Relaxed structures from a DFT study of AlMe2Cl adsorbed on bare TiN(100)

They can include metastable forms and reference structures, such as a clean host or a free molecule. Learned potentials proposed many of the starting structures, and made any amorphous part.

A slab (AlC2ClH6N52Ti52), relaxed in r2SCAN+rVV10 with the first 52 atoms held:
114
Lattice="10.77 0 0 0 10.77 0 0 0 27" pbc="T T F"
N 0 0 5
Ti 2.071 0.414 5
N 4.142 0.828 5
Ti 6.213 1.243 5
N 8.285 1.657 5
Ti 10.356 2.071 5
N 1.657 2.485 5
Ti 3.728 2.9 5
N 5.799 3.314 5
Ti 7.87 3.728 5
N 9.941 4.142 5
Ti 1.243 4.557 5
N 3.314 4.971 5
Ti 5.385 5.385 5
N 7.456 5.799 5
Ti 9.527 6.213 5
N 0.828 6.628 5
Ti 2.9 7.042 5
N 4.971 7.456 5
Ti 7.042 7.87 5
N 9.113 8.285 5
Ti 0.414 8.699 5
N 2.485 9.113 5
Ti 4.557 9.527 5
N 6.628 9.941 5
Ti 8.699 10.356 5
Ti 0 0 7.112
N 2.071 0.414 7.112
Ti 4.142 0.828 7.112
N 6.213 1.243 7.112
Ti 8.285 1.657 7.112
N 10.356 2.071 7.112
Ti 1.657 2.485 7.112
N 3.728 2.9 7.112
Ti 5.799 3.314 7.112
N 7.87 3.728 7.112
Ti 9.941 4.142 7.112
N 1.243 4.557 7.112
Ti 3.314 4.971 7.112
N 5.385 5.385 7.112
Ti 7.456 5.799 7.112
N 9.527 6.213 7.112
Ti 0.828 6.628 7.112
N 2.9 7.042 7.112
Ti 4.971 7.456 7.112
N 7.042 7.87 7.112
Ti 9.113 8.285 7.112
N 0.414 8.699 7.112
Ti 2.485 9.113 7.112
N 4.557 9.527 7.112
Ti 6.628 9.941 7.112
N 8.699 10.356 7.112
N 10.768 0 9.234
Ti 2.072 0.42 9.213
N 4.142 0.827 9.233
Ti 6.212 1.236 9.22
N 8.284 1.657 9.236
Ti 10.361 2.069 9.212
N 1.656 2.487 9.233
Ti 3.721 2.901 9.213
N 5.799 3.313 9.236
Ti 7.869 3.749 9.224
N 9.94 4.146 9.236
Ti 1.24 4.552 9.213
N 3.316 4.973 9.236
Ti 5.399 5.395 9.231
N 7.455 5.8 9.244
Ti 9.507 6.226 9.24
N 0.826 6.627 9.24
Ti 2.907 7.042 9.221
N 4.975 7.458 9.239
N 9.113 8.281 9.248
Ti 0.396 8.697 9.225
N 2.482 9.113 9.234
Ti 4.565 9.524 9.216
N 6.632 9.937 9.241
Ti 8.699 10.335 9.221
Ti 7.056 7.859 9.299
Ti -0.001 0.018 11.224
Ti 4.131 0.824 11.222
Ti 8.29 1.667 11.22
Ti 1.658 2.487 11.226
Ti 5.787 3.291 11.224
Ti 9.959 4.14 11.223
Ti 3.316 4.962 11.225
Ti 0.844 6.619 11.23
Ti 4.893 7.464 11.236
Ti 2.467 9.121 11.221
Ti 6.617 10.005 11.234
Ti 7.46 5.718 11.296
Ti 9.198 8.307 11.307
N 8.7 10.376 11.341
N 2.07 0.421 11.374
N 6.208 1.242 11.385
N 10.361 2.072 11.375
N 3.722 2.897 11.375
N 7.875 3.706 11.362
N 1.245 4.551 11.375
N 5.368 5.374 11.362
N 9.544 6.201 11.364
N 2.895 7.042 11.387
N 0.432 8.709 11.363
N 4.546 9.536 11.352
N 7.035 7.872 11.51
H 7.734 4.86 13.435
Al 7.114 7.618 13.409
C 7.231 5.698 13.931
Cl 9.105 8.465 13.937
H 4.643 8.178 14.039
H 6.232 5.345 14.201
H 5.619 9.627 14.169
C 5.64 8.543 14.321
H 7.805 5.817 14.86
H 5.734 8.372 15.4

A slab (AlC2ClH6N52Ti52), relaxed in r2SCAN+rVV10 with the first 52 atoms held:
114
Lattice="10.77 0 0 0 10.77 0 0 0 27" pbc="T T F"
N 0 0 5
Ti 2.071 0.414 5
N 4.142 0.828 5
Ti 6.213 1.243 5
N 8.285 1.657 5
Ti 10.356 2.071 5
N 1.657 2.485 5
Ti 3.728 2.9 5
N 5.799 3.314 5
Ti 7.87 3.728 5
N 9.941 4.142 5
Ti 1.243 4.557 5
N 3.314 4.971 5
Ti 5.385 5.385 5
N 7.456 5.799 5
Ti 9.527 6.213 5
N 0.828 6.628 5
Ti 2.9 7.042 5
N 4.971 7.456 5
Ti 7.042 7.87 5
N 9.113 8.285 5
Ti 0.414 8.699 5
N 2.485 9.113 5
Ti 4.557 9.527 5
N 6.628 9.941 5
Ti 8.699 10.356 5
Ti 0 0 7.112
N 2.071 0.414 7.112
Ti 4.142 0.828 7.112
N 6.213 1.243 7.112
Ti 8.285 1.657 7.112
N 10.356 2.071 7.112
Ti 1.657 2.485 7.112
N 3.728 2.9 7.112
Ti 5.799 3.314 7.112
N 7.87 3.728 7.112
Ti 9.941 4.142 7.112
N 1.243 4.557 7.112
Ti 3.314 4.971 7.112
N 5.385 5.385 7.112
Ti 7.456 5.799 7.112
N 9.527 6.213 7.112
Ti 0.828 6.628 7.112
N 2.9 7.042 7.112
Ti 4.971 7.456 7.112
N 7.042 7.87 7.112
Ti 9.113 8.285 7.112
N 0.414 8.699 7.112
Ti 2.485 9.113 7.112
N 4.557 9.527 7.112
Ti 6.628 9.941 7.112
N 8.699 10.356 7.112
N 0 0 9.233
Ti 2.07 0.408 9.222
N 4.142 0.829 9.237
Ti 6.217 1.242 9.213
N 8.283 1.658 9.233
Ti 10.349 2.073 9.213
N 1.657 2.484 9.236
Ti 3.726 2.92 9.224
N 5.796 3.317 9.238
Ti 7.866 3.722 9.212
N 9.944 4.144 9.234
Ti 1.257 4.564 9.222
N 3.313 4.972 9.248
Ti 5.364 5.398 9.24
N 7.455 5.798 9.237
Ti 9.535 6.212 9.219
N 0.834 6.63 9.241
N 4.971 7.454 9.244
Ti 7.023 7.869 9.225
N 9.111 8.284 9.234
Ti 0.425 8.698 9.216
N 2.489 9.11 9.239
Ti 4.554 9.506 9.231
N 6.625 9.941 9.234
Ti 8.699 10.363 9.213
Ti 2.916 7.033 9.298
Ti 10.754 -0.001 11.222
Ti 4.149 0.843 11.223
Ti 8.283 1.661 11.226
Ti 1.646 2.465 11.226
Ti 5.809 3.316 11.229
Ti 9.945 4.134 11.222
Ti 7.479 5.786 11.223
Ti 0.764 6.626 11.233
Ti 9.102 8.291 11.22
Ti 2.462 9.185 11.237
Ti 6.629 9.961 11.223
N 1.222 4.546 11.34
Ti 3.311 4.881 11.307
Ti 5.052 7.469 11.296
N 2.063 0.418 11.386
N 6.218 1.244 11.375
N 10.348 2.07 11.374
N 3.731 2.88 11.366
N 7.873 3.723 11.374
N 5.404 5.375 11.364
N 9.528 6.212 11.386
N 7.064 7.879 11.361
N 0.404 8.707 11.352
N 4.559 9.545 11.362
N 8.697 10.363 11.375
N 2.895 7.045 11.509
Al 3.167 7.081 13.406
H 5.961 7.531 13.431
Cl 3.122 4.921 13.942
C 4.995 7.687 13.925
H 1.747 9.188 14.005
H 0.756 7.752 14.177
H 4.95 8.746 14.195
C 1.774 8.132 14.31
H 5.094 7.109 14.854
H 1.981 8.133 15.387

A slab (AlC2ClH6N52Ti52), relaxed in rev-vdW-DF2 with the first 52 atoms held:
114
Lattice="10.7851 0 0 0 10.7851 0 0 0 27.0378" pbc="T T F"
N 0 0 5.007
Ti 2.074 0.415 5.007
N 4.148 0.829 5.007
Ti 6.222 1.245 5.007
N 8.297 1.659 5.007
Ti 10.37 2.074 5.007
N 1.659 2.489 5.007
Ti 3.733 2.904 5.007
N 5.807 3.319 5.007
Ti 7.881 3.733 5.007
N 9.955 4.148 5.007
Ti 1.245 4.563 5.007
N 3.319 4.978 5.007
Ti 5.393 5.393 5.007
N 7.466 5.807 5.007
Ti 9.54 6.222 5.007
N 0.829 6.637 5.007
Ti 2.904 7.052 5.007
N 4.978 7.466 5.007
Ti 7.052 7.881 5.007
N 9.126 8.297 5.007
Ti 0.415 8.711 5.007
N 2.489 9.126 5.007
Ti 4.563 9.54 5.007
N 6.637 9.955 5.007
Ti 8.711 10.37 5.007
Ti 0 0 7.122
N 2.074 0.415 7.122
Ti 4.148 0.829 7.122
N 6.222 1.245 7.122
Ti 8.297 1.659 7.122
N 10.37 2.074 7.122
Ti 1.659 2.489 7.122
N 3.733 2.904 7.122
Ti 5.807 3.319 7.122
N 7.881 3.733 7.122
Ti 9.955 4.148 7.122
N 1.245 4.563 7.122
Ti 3.319 4.978 7.122
N 5.393 5.393 7.122
Ti 7.466 5.807 7.122
N 9.54 6.222 7.122
Ti 0.829 6.637 7.122
N 2.904 7.052 7.122
Ti 4.978 7.466 7.122
N 7.052 7.881 7.122
Ti 9.126 8.297 7.122
N 0.415 8.711 7.122
Ti 2.489 9.126 7.122
N 4.563 9.54 7.122
Ti 6.637 9.955 7.122
N 8.711 10.37 7.122
Ti 2.06 0.407 9.234
N 4.146 0.828 9.249
Ti 6.225 1.249 9.222
Ti 10.372 2.055 9.232
N 1.66 2.49 9.249
Ti 3.739 2.902 9.223
N 5.809 3.317 9.247
Ti 7.878 3.734 9.223
N 9.955 4.147 9.25
Ti 1.246 4.567 9.228
N 3.319 4.978 9.246
Ti 5.393 5.387 9.223
N 7.468 5.807 9.247
Ti 9.541 6.242 9.238
Ti 2.896 7.053 9.225
N 4.981 7.467 9.248
Ti 7.069 7.883 9.235
Ti 4.556 9.541 9.229
Ti 8.731 10.358 9.249
N 0.001 0 9.257
N 8.298 1.656 9.251
N 0.826 6.64 9.25
N 9.126 8.299 9.256
Ti 0.399 8.722 9.306
N 2.484 9.124 9.254
N 6.639 9.956 9.251
Ti 4.145 0.837 11.238
Ti 8.285 1.658 11.242
Ti 1.67 2.508 11.24
Ti 5.808 3.314 11.241
Ti 9.949 4.136 11.236
Ti 3.333 4.978 11.237
Ti 7.465 5.788 11.237
Ti 0.851 6.568 11.243
Ti 4.988 7.46 11.236
Ti 2.55 9.126 11.249
Ti 6.618 9.968 11.239
Ti -0.001 0.087 11.319
Ti 9.054 8.281 11.306
N 2.093 0.425 11.36
N 6.22 1.249 11.389
N 10.367 2.095 11.373
N 3.74 2.904 11.389
N 7.877 3.732 11.39
N 1.251 4.561 11.398
N 5.394 5.386 11.389
N 9.539 6.206 11.376
N 2.913 7.043 11.369
N 7.033 7.873 11.38
N 4.563 9.541 11.4
N 8.693 10.379 11.379
N 0.421 8.708 11.528
Al 0.172 8.71 13.449
H 8.184 8.159 13.459
Cl 0.118 0.116 13.939
C 9.15 8.033 13.979
H 1.761 6.75 14.162
H 9.228 6.965 14.241
H 2.659 8.273 14.162
C 1.672 7.83 14.38
H 9.009 8.604 14.915
H 1.512 7.926 15.468

A slab (AlC2ClH6N52Ti52), relaxed in vdW-DF2 with the first 52 atoms held:
114
Lattice="11.0371 0 0 0 11.0371 0 0 0 27.6696" pbc="T T F"
N 0 0 5.124
Ti 2.122 0.424 5.124
N 4.245 0.849 5.124
Ti 6.367 1.274 5.124
N 8.491 1.698 5.124
Ti 10.613 2.122 5.124
N 1.698 2.547 5.124
Ti 3.821 2.972 5.124
N 5.943 3.396 5.124
Ti 8.065 3.821 5.124
N 10.188 4.245 5.124
Ti 1.274 4.67 5.124
N 3.396 5.094 5.124
Ti 5.519 5.519 5.124
N 7.641 5.943 5.124
Ti 9.763 6.367 5.124
N 0.849 6.792 5.124
Ti 2.972 7.217 5.124
N 5.094 7.641 5.124
Ti 7.217 8.065 5.124
N 9.339 8.491 5.124
Ti 0.424 8.915 5.124
N 2.547 9.339 5.124
Ti 4.67 9.763 5.124
N 6.792 10.188 5.124
Ti 8.915 10.613 5.124
Ti 0 0 7.288
N 2.122 0.424 7.288
Ti 4.245 0.849 7.288
N 6.367 1.274 7.288
Ti 8.491 1.698 7.288
N 10.613 2.122 7.288
Ti 1.698 2.547 7.288
N 3.821 2.972 7.288
Ti 5.943 3.396 7.288
N 8.065 3.821 7.288
Ti 10.188 4.245 7.288
N 1.274 4.67 7.288
Ti 3.396 5.094 7.288
N 5.519 5.519 7.288
Ti 7.641 5.943 7.288
N 9.763 6.367 7.288
Ti 0.849 6.792 7.288
N 2.972 7.217 7.288
Ti 5.094 7.641 7.288
N 7.217 8.065 7.288
Ti 9.339 8.491 7.288
N 0.424 8.915 7.288
Ti 2.547 9.339 7.288
N 4.67 9.763 7.288
Ti 6.792 10.188 7.288
N 8.915 10.613 7.288
Ti 6.37 1.277 9.437
Ti 10.615 2.097 9.449
Ti 3.827 2.968 9.437
Ti 8.059 3.821 9.437
Ti 1.275 4.673 9.44
Ti 5.52 5.512 9.438
Ti 9.764 6.384 9.447
N 0.002 0.001 9.485
Ti 2.103 0.405 9.467
N 4.241 0.846 9.477
N 8.489 1.695 9.474
N 1.7 2.547 9.476
N 5.943 3.394 9.472
N 10.188 4.242 9.473
N 3.397 5.096 9.473
N 7.643 5.943 9.473
N 0.846 6.796 9.477
Ti 2.964 7.228 9.452
N 5.098 7.641 9.475
Ti 7.229 8.066 9.452
N 9.342 8.495 9.484
Ti 0.425 8.935 9.54
N 2.544 9.337 9.484
Ti 4.651 9.762 9.453
N 6.791 10.188 9.479
Ti 8.941 10.606 9.463
Ti 4.241 0.864 11.508
Ti 8.463 1.698 11.507
Ti 1.717 2.575 11.509
Ti 5.94 3.394 11.511
Ti 10.178 4.222 11.501
Ti 3.413 5.101 11.505
Ti 7.647 5.921 11.507
Ti 0.851 6.706 11.504
Ti 5.123 7.628 11.508
Ti 9.266 8.475 11.537
Ti 6.772 10.2 11.509
Ti 11.024 0.111 11.602
N 2.138 0.441 11.624
N 6.364 1.278 11.644
N 10.605 2.146 11.621
N 3.827 2.974 11.644
N 8.06 3.819 11.643
N 5.521 5.512 11.644
N 9.76 6.353 11.621
N 2.982 7.2 11.624
Ti 2.627 9.329 11.551
N 8.892 10.618 11.62
N 1.276 4.67 11.652
N 7.216 8.058 11.655
N 4.676 9.763 11.652
N 0.426 8.904 11.855
Al 0.461 9.003 13.818
H 3.147 9.291 14.032
H 9.024 8.097 14.201
Cl 10.985 0.156 14.254
C 2.315 8.768 14.529
H 10.201 6.857 14.614
H 2.609 7.717 14.605
C 10.024 7.938 14.632
H 2.3 9.185 15.543
H 9.937 8.243 15.682
